Relaxed structures from a DFT study of Zn on W's site at the 1/2⟨111⟩ edge dislocation in W (Im-3m)

They can include metastable forms and reference structures, such as a clean host or a free molecule. Learned potentials proposed many of the starting structures, and made any amorphous part.

The defect in the dipole's cell (W608Zn), relaxed in PBEsol with the first 430 atoms held:
609
Lattice="39.8148 0 0 0.4843 31.2347 -2.5757 0 0 7.7272" pbc="T T T"
W 0.711 15.689 -1.291
W 3.355 15.82 -1.294
W 16.659 15.759 -1.286
W 6.01 15.929 -1.294
W 14.012 15.882 -1.284
W 8.679 15.984 -1.291
W 11.351 15.967 -1.287
W 27.293 19.743 -1.307
W 29.903 19.706 -1.28
W 32.508 19.807 -1.268
W 24.691 19.888 -1.308
W 22.074 20.048 -1.298
W 35.114 19.969 -1.275
W 37.748 20.111 -1.284
W 0.592 20.234 -1.29
W 19.429 20.182 -1.291
W 3.272 20.339 -1.292
W 16.762 20.297 -1.286
W 5.967 20.417 -1.292
W 11.377 20.444 -1.288
W 14.076 20.389 -1.286
W 8.672 20.455 -1.29
W 28.317 24.322 -1.302
W 25.301 24.433 -1.316
W 34.634 24.493 -1.264
W 22.467 24.559 -1.307
W 37.432 24.606 -1.277
W 0.388 24.712 -1.285
W 19.688 24.675 -1.297
W 3.152 24.807 -1.289
W 16.925 24.777 -1.291
W 5.909 24.88 -1.291
W 8.663 24.918 -1.29
W 11.415 24.911 -1.289
W 14.168 24.861 -1.289
W 28.538 28.661 -1.29
W 31.413 28.692 -1.287
W 25.661 28.755 -1.287
W 34.294 28.822 -1.287
W 22.781 28.905 -1.29
W 19.92 29.047 -1.291
W 37.164 28.962 -1.287
W 40.011 29.091 -1.287
W 3.028 29.21 -1.289
W 17.08 29.177 -1.29
W 5.849 29.31 -1.29
W 14.257 29.289 -1.29
W 8.653 29.368 -1.291
W 11.45 29.361 -1.29
W 31.744 24.36 -1.244
W 5.374 9.097 -0.057
W 7.901 9.272 -0.063
W 26.541 22.045 -0.076
W 0.574 0.068 -0.001
W 17.627 0.074 -0.002
W 3.426 0.197 -0.001
W 14.772 0.211 -0.003
W 6.273 0.311 -0.003
W 11.928 0.324 0
W 9.102 0.365 -0.002
W 37.372 4.295 -0.003
W 0.37 4.408 -0.006
W 3.21 4.536 -0.01
W 14.991 4.553 0.006
W 6.105 4.687 -0.01
W 12.079 4.715 -0.001
W 9.093 4.819 0
W 37.193 8.722 -0.002
W 39.901 8.827 -0.008
W 2.76 8.949 -0.023
W 10.375 9.293 0.041
W 37.052 13.234 0.002
W 39.701 13.363 0
W 2.523 13.502 -0.004
W 5.157 13.643 -0.005
W 7.801 13.742 -0.004
W 13.098 13.666 0.002
W 10.452 13.753 0
W 31.679 17.526 0.002
W 34.318 17.644 0.003
W 36.952 17.787 0.001
W 18.472 17.949 0.001
W 39.592 17.923 -0.003
W 2.43 18.047 -0.005
W 5.097 18.148 -0.005
W 15.82 18.071 0.002
W 7.779 18.21 -0.003
W 10.468 18.217 0
W 13.151 18.166 0.002
W 29.042 21.943 -0.008
W 23.981 22.227 -0.038
W 34.084 22.199 0.041
W 36.724 22.337 0.015
W 21.334 22.366 -0.014
W 18.644 22.481 -0.005
W 39.41 22.452 0.003
W 2.308 22.552 -0.002
W 5.031 22.632 -0.004
W 15.933 22.578 -0.001
W 7.758 22.681 -0.003
W 10.486 22.687 -0.001
W 13.212 22.651 0
W 27.516 26.477 0.012
W 30.499 26.459 -0.01
W 24.566 26.638 -0.007
W 33.462 26.607 0.008
W 21.699 26.785 -0.009
W 36.336 26.751 0.008
W 18.875 26.91 -0.005
W 39.164 26.873 0.003
W 2.158 26.983 0
W 16.072 27.02 -0.002
W 4.952 27.076 -0.002
W 7.733 27.134 -0.003
W 10.508 27.145 -0.002
W 13.285 27.104 -0.001
W 33.269 30.965 0
W 36.119 31.087 -0.002
W 38.972 31.217 -0.001
W 12.895 9.13 0.063
W 31.534 22.019 0.076
W 7.845 6.914 1.249
W 36.509 2.071 1.286
W 39.346 2.193 1.285
W 2.385 2.325 1.284
W 13.895 2.44 1.286
W 5.261 2.468 1.286
W 8.141 2.579 1.282
W 11.014 2.568 1.288
W 36.365 6.465 1.286
W 39.13 6.564 1.281
W 2.091 6.674 1.271
W 4.908 6.789 1.259
W 14.248 6.765 1.31
W 11.331 6.902 1.325
W 36.219 10.936 1.29
W 38.894 11.047 1.287
W 1.731 11.175 1.279
W 4.355 11.326 1.27
W 14.775 11.3 1.302
W 6.958 11.479 1.267
W 9.565 11.543 1.288
W 12.173 11.461 1.306
W 36.124 15.464 1.291
W 38.766 15.598 1.287
W 1.592 15.734 1.284
W 14.896 15.844 1.292
W 4.239 15.86 1.281
W 12.24 15.945 1.29
W 6.899 15.955 1.283
W 9.57 15.986 1.287
W 28.16 19.714 1.275
W 30.771 19.728 1.302
W 25.556 19.831 1.266
W 33.374 19.86 1.307
W 22.949 19.998 1.275
W 35.988 20.02 1.298
W 20.313 20.139 1.283
W 38.631 20.154 1.289
W 1.483 20.271 1.284
W 17.653 20.261 1.288
W 4.169 20.369 1.283
W 6.868 20.435 1.285
W 12.278 20.431 1.289
W 14.973 20.361 1.29
W 9.574 20.457 1.287
W 29.625 24.324 1.299
W 26.275 24.381 1.25
W 32.724 24.407 1.321
W 23.402 24.52 1.266
W 35.573 24.531 1.308
W 20.612 24.637 1.277
W 38.357 24.643 1.295
W 1.309 24.746 1.289
W 17.845 24.745 1.283
W 4.072 24.835 1.286
W 15.086 24.836 1.286
W 6.828 24.898 1.285
W 9.58 24.921 1.286
W 12.332 24.899 1.287
W 26.622 28.713 1.289
W 29.496 28.659 1.29
W 32.372 28.73 1.287
W 23.739 28.855 1.287
W 35.253 28.87 1.289
W 20.871 29.001 1.285
W 38.115 29.006 1.289
W 1.141 29.131 1.288
W 18.025 29.135 1.285
W 3.97 29.246 1.286
W 6.786 29.336 1.285
W 12.383 29.343 1.285
W 15.196 29.255 1.286
W 9.586 29.374 1.285
W 3.644 8.994 2.544
W 6.228 9.16 2.504
W 8.746 9.3 2.54
W 27.375 21.99 2.507
W 24.843 22.174 2.525
W 18.579 0.028 2.575
W 1.525 0.112 2.575
W 4.377 0.238 2.574
W 15.724 0.166 2.573
W 7.218 0.338 2.571
W 12.874 0.291 2.574
W 10.042 0.362 2.574
W 35.505 4.226 2.575
W 38.308 4.331 2.572
W 1.313 4.449 2.568
W 4.167 4.583 2.566
W 7.089 4.737 2.574
W 13.058 4.661 2.581
W 10.076 4.81 2.566
W 38.098 8.755 2.572
W 0.982 8.865 2.564
W 13.754 9.07 2.625
W 11.222 9.255 2.642
W 37.936 13.276 2.577
W 0.766 13.408 2.574
W 3.401 13.55 2.571
W 13.976 13.623 2.578
W 6.037 13.683 2.571
W 11.336 13.732 2.577
W 8.685 13.758 2.573
W 32.56 17.559 2.578
W 35.196 17.692 2.578
W 37.831 17.834 2.575
W 19.353 17.905 2.576
W 0.66 17.966 2.572
W 16.705 18.033 2.577
W 3.317 18.084 2.57
W 14.043 18.138 2.578
W 5.99 18.174 2.571
W 8.675 18.219 2.573
W 11.364 18.205 2.576
W 29.852 21.943 2.608
W 32.369 22.081 2.645
W 34.953 22.248 2.605
W 22.222 22.323 2.556
W 19.544 22.444 2.569
W 37.614 22.377 2.585
W 0.498 22.487 2.577
W 16.838 22.548 2.574
W 3.215 22.581 2.572
W 14.12 22.63 2.576
W 5.939 22.653 2.572
W 8.667 22.688 2.573
W 11.395 22.68 2.575
W 28.518 26.434 2.583
W 31.505 26.505 2.575
W 25.536 26.583 2.568
W 22.649 26.739 2.566
W 34.427 26.659 2.583
W 37.282 26.793 2.581
W 19.814 26.871 2.57
W 40.102 26.911 2.577
W 3.09 27.016 2.574
W 17.005 26.986 2.572
W 5.88 27.1 2.573
W 8.658 27.144 2.573
W 11.433 27.137 2.574
W 14.212 27.08 2.574
W 34.218 31.004 2.575
W 37.07 31.13 2.574
W 3.022 6.712 3.841
W 5.87 6.835 3.829
W 5.223 11.382 3.842
W 7.826 11.514 3.846
W 26.424 19.783 3.842
W 23.821 19.945 3.847
W 27.263 24.342 3.824
W 24.346 24.479 3.839
W 21.538 24.598 3.849
W 34.625 1.996 3.863
W 37.454 2.111 3.861
W 0.48 2.236 3.86
W 3.342 2.372 3.86
W 14.856 2.39 3.862
W 6.223 2.512 3.862
W 11.973 2.532 3.86
W 9.099 2.584 3.859
W 37.286 6.497 3.86
W 0.238 6.599 3.854
W 8.96 6.919 3.85
W 12.319 6.864 3.899
W 37.113 10.971 3.865
W 39.78 11.088 3.86
W 2.609 11.222 3.852
W 13.041 11.413 3.883
W 10.437 11.53 3.874
W 34.358 15.382 3.868
W 37.005 15.508 3.865
W 39.646 15.643 3.862
W 2.473 15.778 3.858
W 15.778 15.802 3.867
W 5.124 15.897 3.857
W 13.127 15.916 3.867
W 7.788 15.974 3.86
W 10.46 15.981 3.864
W 29.031 19.7 3.86
W 31.639 19.763 3.882
W 34.242 19.916 3.879
W 21.195 20.095 3.856
W 36.866 20.067 3.87
W 18.542 20.222 3.863
W 39.518 20.195 3.863
W 2.377 20.306 3.859
W 15.868 20.331 3.865
W 5.068 20.395 3.859
W 7.77 20.447 3.861
W 13.178 20.412 3.865
W 10.476 20.453 3.863
W 30.748 24.329 3.899
W 33.686 24.453 3.89
W 36.505 24.568 3.879
W 18.767 24.71 3.857
W 39.28 24.678 3.868
W 2.231 24.778 3.863
W 16.005 24.808 3.861
W 4.99 24.859 3.861
W 7.746 24.911 3.861
W 10.498 24.919 3.862
W 13.25 24.882 3.862
W 27.58 28.676 3.862
W 30.454 28.664 3.868
W 24.7 28.804 3.863
W 33.333 28.774 3.864
W 36.209 28.917 3.865
W 21.824 28.954 3.861
W 39.063 29.049 3.864
W 18.971 29.092 3.86
W 2.086 29.171 3.863
W 16.137 29.217 3.861
W 4.91 29.28 3.861
W 13.319 29.319 3.861
W 7.72 29.356 3.861
W 10.518 29.371 3.861
W 16.676 0.12 5.149
W 5.325 0.277 5.149
W 13.822 0.253 5.149
W 8.161 0.356 5.148
W 36.438 4.259 5.149
W 39.246 4.369 5.146
W 2.259 4.491 5.142
W 5.133 4.634 5.141
W 11.078 4.768 5.137
W 39.001 8.79 5.146
W 1.873 8.905 5.135
W 4.513 9.043 5.108
W 7.064 9.223 5.073
W 1.645 13.455 5.149
W 4.278 13.598 5.146
W 6.918 13.717 5.147
W 38.711 17.879 5.149
W 1.544 18.008 5.147
W 4.206 18.118 5.146
W 6.884 18.195 5.147
W 28.222 21.951 5.107
W 25.703 22.115 5.086
W 23.107 22.277 5.124
W 20.442 22.406 5.141
W 17.742 22.515 5.148
W 4.122 22.608 5.147
W 6.848 22.669 5.148
W 29.501 26.424 5.149
W 23.604 26.691 5.143
W 20.755 26.829 5.144
W 17.939 26.949 5.147
W 6.806 27.119 5.148
W 9.583 27.148 5.149
W 15.141 27.052 5.149
W 39.438 0.025 5.15
W 2.475 0.155 5.151
W 10.984 0.347 5.151
W 14.028 4.606 5.156
W 8.095 4.783 5.159
W 12.057 9.2 5.225
W 9.556 9.3 5.156
W 36.167 13.195 5.154
W 38.819 13.319 5.152
W 14.854 13.577 5.154
W 12.218 13.703 5.154
W 9.568 13.762 5.15
W 33.439 17.599 5.154
W 36.074 17.739 5.153
W 17.589 17.992 5.153
W 14.932 18.106 5.154
W 9.572 18.221 5.15
W 12.259 18.189 5.153
W 30.696 21.97 5.212
W 33.223 22.145 5.207
W 35.836 22.293 5.172
W 38.511 22.415 5.157
W 1.403 22.52 5.151
W 15.027 22.606 5.151
W 9.577 22.69 5.15
W 12.304 22.668 5.151
W 26.515 26.529 5.15
W 32.489 26.555 5.159
W 35.384 26.706 5.16
W 38.225 26.834 5.155
W 1.223 26.947 5.152
W 4.022 27.047 5.15
W 12.358 27.123 5.15
W 32.322 30.931 5.152
W 35.168 31.045 5.15
W 38.021 31.173 5.15
W 35.567 2.032 6.438
W 38.399 2.151 6.436
W 1.431 2.28 6.436
W 15.814 2.339 6.439
W 4.301 2.42 6.437
W 12.933 2.49 6.436
W 7.182 2.55 6.436
W 10.057 2.582 6.439
W 38.208 6.53 6.435
W 1.163 6.636 6.426
W 3.961 6.749 6.413
W 6.849 6.882 6.393
W 38.005 11.008 6.439
W 0.849 11.131 6.433
W 3.483 11.273 6.424
W 6.089 11.435 6.417
W 8.694 11.537 6.429
W 35.241 15.422 6.443
W 37.886 15.553 6.44
W 13.293 6.811 6.466
W 10.273 6.922 6.451
W 13.906 11.357 6.457
W 11.304 11.501 6.455
W 19.299 15.621 -1.288
W 26.242 4.121 0.003
W 29.005 4.103 -0.001
W 31.788 4.123 0.002
W 23.456 4.195 0.001
W 34.572 4.196 0
W 20.661 4.297 0.002
W 17.842 4.416 0.005
W 23.59 8.639 -0.03
W 26.301 8.575 0.015
W 29.013 8.553 0.008
W 31.744 8.574 0
W 34.472 8.634 0.003
W 20.857 8.729 0.006
W 18.157 8.838 0.005
W 15.49 8.968 0.027
W 29.016 13.015 -0.002
W 31.711 13.047 0.003
W 23.665 13.135 -0.005
W 26.34 13.053 -0.001
W 34.389 13.123 0.003
W 21.009 13.249 -0.004
W 18.365 13.383 -0.002
W 15.732 13.527 0.002
W 26.378 17.54 -0.005
W 29.028 17.48 -0.001
W 23.743 17.666 -0.004
W 21.111 17.813 -0.002
W 27.611 30.897 -0.002
W 30.435 30.886 0.002
W 24.774 30.992 0.001
W 21.92 31.125 0
W 25.276 1.929 1.289
W 28.079 1.872 1.288
W 30.874 1.888 1.287
W 22.457 2.026 1.29
W 33.685 1.962 1.288
W 19.625 2.154 1.29
W 16.771 2.29 1.288
W 28.101 6.325 1.286
W 30.848 6.333 1.289
W 22.59 6.437 1.292
W 25.347 6.363 1.289
W 33.604 6.384 1.289
W 19.832 6.535 1.293
W 17.06 6.646 1.3
W 25.418 10.831 1.284
W 28.121 10.789 1.284
W 30.823 10.795 1.288
W 33.526 10.847 1.291
W 22.727 10.914 1.286
W 20.056 11.02 1.287
W 17.403 11.149 1.293
W 25.47 15.324 1.282
W 28.136 15.262 1.284
W 30.807 15.268 1.288
W 33.472 15.345 1.292
W 22.818 15.442 1.283
W 20.178 15.575 1.287
W 17.539 15.713 1.29
W 27.162 4.109 2.576
W 29.935 4.101 2.577
W 32.714 4.143 2.577
W 24.382 4.165 2.573
W 21.601 4.266 2.579
W 18.783 4.374 2.579
W 15.948 4.506 2.583
W 24.469 8.615 2.559
W 27.181 8.563 2.603
W 29.927 8.555 2.572
W 32.654 8.59 2.58
W 21.766 8.696 2.568
W 35.381 8.661 2.576
W 19.056 8.8 2.582
W 16.377 8.921 2.592
W 27.231 13.035 2.573
W 29.918 13.021 2.577
W 24.55 13.104 2.568
W 32.605 13.067 2.578
W 21.897 13.204 2.573
W 35.279 13.158 2.579
W 19.245 13.339 2.573
W 16.609 13.478 2.577
W 27.261 17.51 2.572
W 29.913 17.485 2.576
W 24.621 17.619 2.571
W 21.989 17.764 2.573
W 28.553 30.882 2.576
W 31.376 30.905 2.578
W 25.721 30.953 2.576
W 22.872 31.079 2.577
W 20.017 31.217 2.575
W 26.322 10.829 3.849
W 26.212 1.905 3.865
W 29.008 1.871 3.863
W 31.809 1.907 3.863
W 23.4 1.991 3.865
W 20.571 2.111 3.865
W 17.725 2.244 3.865
W 26.272 6.327 3.852
W 29.015 6.324 3.864
W 31.765 6.347 3.865
W 23.534 6.434 3.879
W 34.524 6.407 3.863
W 20.751 6.497 3.865
W 17.987 6.609 3.873
W 15.194 6.724 3.884
W 29.019 10.784 3.862
W 31.724 10.806 3.865
W 23.64 10.859 3.871
W 34.426 10.874 3.866
W 20.944 10.987 3.859
W 18.285 11.103 3.867
W 15.649 11.247 3.875
W 26.356 15.295 3.859
W 29.024 15.254 3.861
W 31.697 15.287 3.865
W 23.7 15.399 3.858
W 21.057 15.53 3.861
W 18.419 15.667 3.864
W 22.523 4.224 5.149
W 22.644 8.667 5.147
W 25.444 13.077 5.147
W 22.775 13.175 5.144
W 20.126 13.293 5.148
W 28.144 17.489 5.149
W 25.499 17.577 5.147
W 22.866 17.715 5.147
W 26.666 30.921 5.15
W 25.312 4.141 5.152
W 28.09 4.097 5.155
W 30.86 4.11 5.153
W 33.642 4.167 5.152
W 19.724 4.335 5.154
W 16.898 4.46 5.159
Zn 25.387 8.589 5.152
W 28.132 8.555 5.154
W 30.835 8.562 5.155
W 33.566 8.611 5.153
W 36.286 8.691 5.152
W 19.956 8.762 5.152
W 17.263 8.878 5.164
W 14.618 9.017 5.187
W 28.128 13.028 5.153
W 30.814 13.03 5.153
W 33.498 13.093 5.154
W 17.487 13.43 5.151
W 30.795 17.499 5.153
W 20.233 17.859 5.151
W 29.493 30.878 5.152
W 23.823 31.034 5.153
W 20.967 31.17 5.151
W 27.145 1.884 6.44
W 29.943 1.876 6.44
W 32.746 1.933 6.439
W 24.34 1.96 6.44
W 21.518 2.07 6.442
W 18.676 2.198 6.442
W 29.934 6.322 6.442
W 27.163 6.356 6.427
W 32.685 6.364 6.44
W 35.443 6.434 6.439
W 21.674 6.47 6.442
W 18.912 6.571 6.446
W 27.198 10.773 6.423
W 29.922 10.791 6.441
W 32.626 10.823 6.441
W 21.836 10.945 6.436
W 24.513 10.872 6.446
W 35.323 10.904 6.442
W 19.17 11.06 6.439
W 16.523 11.196 6.448
W 27.245 15.275 6.436
W 29.917 15.257 6.439
W 32.585 15.313 6.443
W 24.585 15.359 6.434
W 21.939 15.483 6.436
W 24.424 6.366 6.453
W 16.128 6.685 6.456

The defect in the perfect supercell (W215Zn), relaxed in PBEsol with the first 40 atoms held:
216
Lattice="21.8559 0 0 10.9279 20.0759 3.8636 0 0 7.7272" pbc="T T T"
W 13.66 0 0
W 14.571 0 2.576
W 14.571 8.923 2.576
W 9.107 13.384 2.576
W 11.839 13.384 2.576
W 14.571 13.384 2.576
W 17.303 13.384 2.576
W 13.66 2.231 3.864
W 13.66 6.692 3.864
W 13.66 11.153 3.864
W 21.856 15.615 3.864
W 24.588 15.615 3.864
W 27.32 15.615 3.864
W 12.749 0 5.152
W 12.749 8.923 5.152
W 10.017 13.384 5.152
W 12.749 13.384 5.152
W 15.481 13.384 5.152
W 18.213 13.384 5.152
W 23.677 17.845 5.152
W 26.409 17.845 5.152
W 11.839 11.153 6.439
W 14.571 11.153 6.439
W 20.035 15.615 6.439
W 22.767 15.615 6.439
W 25.499 15.615 6.439
W 28.231 15.615 6.439
W 13.66 8.923 7.727
W 10.928 13.384 7.727
W 13.66 13.384 7.727
W 16.392 13.384 7.727
W 24.588 17.845 7.727
W 12.749 11.153 9.015
W 15.481 11.153 9.015
W 20.945 15.615 9.015
W 23.677 15.615 9.015
W 26.409 15.615 9.015
W 29.141 15.615 9.015
W 22.767 17.845 10.303
W 25.499 17.845 10.303
W 2.733 0 0.002
W 5.466 -0.001 0.005
W 8.194 0.002 0.001
W 10.927 0 0.001
W 16.393 0.001 0
W 19.127 0.003 0
W 1.815 2.208 1.305
W 7.286 2.227 1.292
W 10.015 2.232 1.288
W 12.75 2.231 1.289
W 15.481 2.231 1.288
W 18.218 2.233 1.288
W 20.95 2.235 1.288
W 4.533 2.254 1.279
W 7.287 6.694 1.291
W 10.016 6.69 1.287
W 12.75 6.692 1.289
W 15.482 6.692 1.288
W 18.217 6.691 1.287
W 20.948 6.69 1.288
W 23.671 6.708 1.298
W 22.788 4.46 2.547
W 0.913 0.003 2.576
W 3.648 0.001 2.581
W 6.368 0.007 2.577
W 9.106 0 2.578
W 11.838 0.001 2.576
W 17.304 0.002 2.576
W 20.038 0.003 2.575
W 3.652 4.461 2.595
W 6.369 4.462 2.584
W 9.104 4.461 2.575
W 11.838 4.461 2.577
W 14.571 4.462 2.577
W 17.305 4.461 2.573
W 20.037 4.463 2.58
W 6.368 8.916 2.575
W 9.106 8.922 2.577
W 11.838 8.922 2.576
W 17.304 8.922 2.576
W 20.037 8.921 2.574
W 22.768 8.92 2.573
W 25.502 8.922 2.578
W 22.767 13.383 2.575
W 28.23 13.382 2.576
W 2.733 2.232 3.866
W 5.467 2.231 3.864
W 8.194 2.233 3.865
W 10.927 2.232 3.865
W 16.394 2.232 3.864
W 19.128 2.233 3.864
W 21.854 2.23 3.869
W 5.467 6.693 3.859
W 8.193 6.69 3.865
W 10.927 6.691 3.864
W 16.394 6.691 3.863
W 19.127 6.69 3.863
W 21.854 6.692 3.864
W 24.589 6.691 3.863
W 24.588 11.149 3.862
W 8.195 11.152 3.863
W 10.928 11.153 3.864
W 16.392 11.153 3.864
W 19.125 11.153 3.864
W 21.855 11.155 3.864
W 27.321 11.155 3.862
W 10.929 15.616 3.864
W 13.66 15.615 3.864
W 16.392 15.616 3.865
W 19.123 15.615 3.865
W 30.053 15.615 3.863
W 7.284 4.46 5.148
W 20.953 4.461 5.144
W 23.669 4.462 5.134
W 23.673 8.922 5.147
W 1.819 0.001 5.15
W 4.553 0.003 5.155
W 7.284 0.002 5.154
W 10.017 0.001 5.152
W 15.482 0.001 5.152
W 18.215 0.001 5.151
W 20.953 0.007 5.153
W 4.533 4.463 5.182
W 10.015 4.462 5.155
W 12.75 4.461 5.151
W 15.482 4.462 5.151
W 18.217 4.462 5.153
W 7.283 8.92 5.153
W 10.016 8.921 5.152
W 15.482 8.922 5.152
W 18.215 8.923 5.15
W 20.953 8.916 5.151
W 26.408 8.92 5.152
W 7.286 13.384 5.152
W 20.946 13.383 5.151
W 23.679 13.384 5.151
W 26.409 13.384 5.15
W 10.019 17.847 5.154
W 12.75 17.85 5.154
W 15.482 17.847 5.152
W 18.214 17.847 5.152
W 20.945 17.846 5.152
W 29.142 17.846 5.152
W 3.65 2.215 6.43
W 6.374 2.234 6.44
W 9.104 2.232 6.441
W 11.839 2.231 6.44
W 14.571 2.231 6.439
W 17.305 2.233 6.441
W 20.035 2.229 6.438
W 6.371 6.688 6.44
W 9.103 6.69 6.44
W 11.839 6.691 6.44
W 14.571 6.692 6.439
W 17.306 6.691 6.44
W 20.036 6.696 6.436
W 22.788 6.669 6.45
W 25.506 6.715 6.424
W 25.498 11.149 6.438
W 6.373 11.152 6.437
W 9.107 11.153 6.439
W 17.303 11.153 6.439
W 20.034 11.152 6.439
W 22.767 11.152 6.439
W 9.107 15.615 6.439
W 11.839 15.615 6.441
W 14.569 15.615 6.44
W 17.302 15.616 6.44
W 22.788 2.256 6.455
W -0.002 -0.001 7.725
Zn 2.733 4.462 7.729
W 5.489 4.459 7.732
W 8.193 4.461 7.73
W 10.929 4.461 7.727
W 13.661 4.462 7.727
W 16.392 4.462 7.728
W 19.128 4.462 7.725
W 21.832 4.464 7.723
W 5.466 8.924 7.731
W 8.193 8.92 7.728
W 10.927 8.922 7.728
W 16.393 8.922 7.727
W 19.127 8.921 7.727
W 21.855 8.924 7.723
W 24.588 8.922 7.726
W 8.195 13.384 7.728
W 19.125 13.383 7.726
W 21.856 13.383 7.726
W 24.588 13.384 7.727
W 27.319 13.383 7.727
W 10.928 17.845 7.729
W 13.661 17.85 7.729
W 16.394 17.844 7.727
W 19.123 17.846 7.728
W 21.856 17.846 7.727
W 27.32 17.846 7.727
W 30.053 17.847 7.728
W 4.533 6.667 9.001
W 7.286 11.152 9.014
W 10.017 11.152 9.015
W 18.213 11.153 9.015
W 20.947 11.151 9.015
W 23.678 11.15 9.014
W 26.409 11.152 9.014
W 10.018 15.617 9.015
W 12.751 15.615 9.017
W 15.482 15.615 9.016
W 18.213 15.614 9.016
W 20.035 13.385 10.302
W 25.498 13.384 10.302
W 11.839 17.847 10.305
W 14.571 17.849 10.304
W 17.302 17.847 10.303
W 20.035 17.846 10.303
W 28.231 17.847 10.303
W 30.963 17.847 10.304
